Relaxed structures: Pa-3 MgTe2(100) on Cmc21 Si2N2O(110)

1 cell of MgTe2(100) on 2 of Si2N2O(110), with [001] along [1-12]; the film is strained by +4.8% and −2.6% in the plane and −0.5% along its normal. The learned potential PET-MAD placed the film on the substrate, for up to three pairs of terminations. DFT then relaxed up to 6 Å on each side of the interface, with the rest of the substrate held and the rest of the film rigid, and the same atoms of each slab alone.

The interface (14 Mg, 32 N, 16 O, 32 Si and 28 Te atoms), relaxed in r2SCAN+rVV10:
122
Lattice="4.8488 5.2174 0 -4.8488 5.2174 0 0 0 56" pbc="T T F"
N 0.728 2.258 7.07
N 0.728 7.476 7.07
Si 2.231 2.621 7.487
Si 2.231 7.838 7.487
O -2.034 4.103 7.597
O 2.815 4.103 7.597
N -1.668 6.679 8.229
N 3.181 6.679 8.229
Si 0.028 1.683 8.47
Si 0.028 6.901 8.47
Si -2.423 5.224 8.75
Si 2.426 5.224 8.75
N -4.104 5.407 9.038
N 0.745 5.407 9.038
O 0.22 2.77 9.705
O 0.22 7.987 9.705
Si -0.003 4.314 10.155
N -1.681 4.71 10.214
N 3.168 4.71 10.214
Si -0.003 9.531 10.155
N -4.102 4.506 11.694
N 0.747 4.506 11.694
Si -2.429 4.879 11.758
Si 2.42 4.879 11.758
O -2.17 6.391 12.288
O 2.679 6.391 12.288
N -1.675 3.775 12.849
N 3.174 3.775 12.849
Si -0.001 4.005 13.165
Si -0.001 9.223 13.165
Si -2.425 7.545 13.402
Si 2.423 7.545 13.402
N 0.749 2.558 13.719
N 0.749 7.776 13.719
O -4.594 5.16 14.279
O 0.255 5.16 14.279
Si -0.001 1.455 14.814
Si -0.001 6.672 14.814
N -1.675 1.84 14.88
N -1.675 7.058 14.88
N 0.749 1.605 16.356
N 0.749 6.823 16.356
Si -2.425 7.208 16.421
Si 2.423 7.208 16.421
O -2.17 3.503 16.957
O 2.679 3.503 16.957
N -1.675 6.105 17.517
N 3.174 6.105 17.517
Si -0.001 1.118 17.833
Si -0.001 6.335 17.833
Si -2.426 4.658 18.071
Si 2.423 4.658 18.071
N -4.1 4.888 18.387
N 0.749 4.888 18.387
O 0.255 2.272 18.948
O 0.255 7.489 18.948
Si 0.002 3.784 19.481
N -1.677 4.123 19.529
Si -0.009 9 19.48
N 3.173 4.216 19.566
N 0.739 3.995 21.031
N 0.755 9.091 21.015
Si -2.43 4.287 21.065
Si 2.427 4.357 21.121
O -2.216 5.84 21.464
O 2.699 5.817 21.792
N -1.676 8.385 22.128
N -1.682 3.249 22.223
Si 0.004 3.454 22.498
Si -0.018 8.604 22.468
Si -2.437 6.936 22.644
N 0.748 1.977 22.943
Si 2.477 7.013 22.901
N 0.764 7.211 23.142
O 0.144 9.795 23.549
O 0.341 4.548 23.686
Si -0.003 0.892 24.032
Si -0.112 6.061 24.079
N -1.746 6.383 24.09
N 3.303 6.677 24.367
Te -3.097 5.749 25.865
Mg -1.68 2.089 26.288
Te 0.451 6.535 26.524
Mg -2.045 8.065 27.315
Te 0.187 4.041 27.712
Te 4.312 5.221 27.766
Te -2.048 6.662 29.788
Te 1.681 7.803 29.791
Mg -4.461 5.161 30.576
Mg 0.402 5.205 30.579
Te -0.9 2.59 31.337
Te 2.822 3.721 31.368
Te -3.325 5.196 33.289
Te 0.393 6.328 33.254
Mg -2.04 2.591 34.063
Mg -2.04 7.812 34.064
Te 4.095 5.204 34.842
Te 0.378 4.068 34.87
Te -2.042 6.676 36.756
Te 1.673 7.809 36.79
Mg -4.459 5.201 37.565
Mg 0.39 5.198 37.563
Te -0.9 2.59 38.342
Te 2.822 3.721 38.372
Te -3.325 5.196 40.294
Te 0.393 6.328 40.258
Mg -2.04 2.591 41.067
Mg -2.04 7.812 41.068
Te 4.095 5.204 41.846
Te 0.378 4.068 41.874
Te -2.042 6.676 43.76
Te 1.673 7.809 43.794
Mg -4.411 5.187 44.594
Mg 0.387 5.261 44.614
Te -0.842 2.6 45.238
Te 2.837 3.748 45.332
Te -3.369 5.151 47.394
Te 0.315 6.269 47.447
Mg -1.945 2.463 47.819
Mg -2.18 7.865 47.895
Te 3.973 5.13 48.834
Te 0.288 3.918 48.978

The strained slab of Pa-3 MgTe2(100) alone (14 Mg and 28 Te atoms), relaxed in r2SCAN+rVV10:
42
Lattice="4.8488 5.2174 0 -4.8488 5.2174 0 0 0 35.84" pbc="T T F"
Te 0.506 6.453 6.475
Te -3.21 5.301 6.599
Mg -2.139 2.757 7.635
Mg -1.863 7.752 7.572
Te 0.463 4.13 8.044
Te 4.161 5.25 8.094
Te -2.039 6.653 10.151
Te 1.624 7.815 10.23
Mg 0.396 5.148 10.871
Mg -4.501 5.225 10.889
Te -0.9 2.595 11.695
Te 2.822 3.725 11.726
Te -3.325 5.2 13.647
Te 0.393 6.333 13.612
Mg -2.04 2.596 14.42
Mg -2.04 7.816 14.422
Te 0.378 4.072 15.228
Te 4.096 5.208 15.199
Te -2.042 6.681 17.113
Te 1.673 7.814 17.148
Mg -4.459 5.205 17.923
Mg 0.39 5.202 17.92
Te -0.9 2.595 18.699
Te 2.822 3.725 18.73
Te 0.393 6.333 20.616
Te -3.325 5.2 20.651
Mg -2.04 2.596 21.425
Mg -2.04 7.816 21.426
Te 0.378 4.072 22.232
Te 4.096 5.208 22.203
Te -2.042 6.681 24.117
Te 1.673 7.814 24.152
Mg -4.411 5.191 24.952
Mg 0.387 5.265 24.972
Te -0.842 2.605 25.595
Te 2.837 3.753 25.69
Te -3.369 5.156 27.752
Te 0.315 6.274 27.805
Mg -1.945 2.467 28.176
Mg -2.18 7.87 28.253
Te 3.973 5.134 29.192
Te 0.288 3.922 29.336
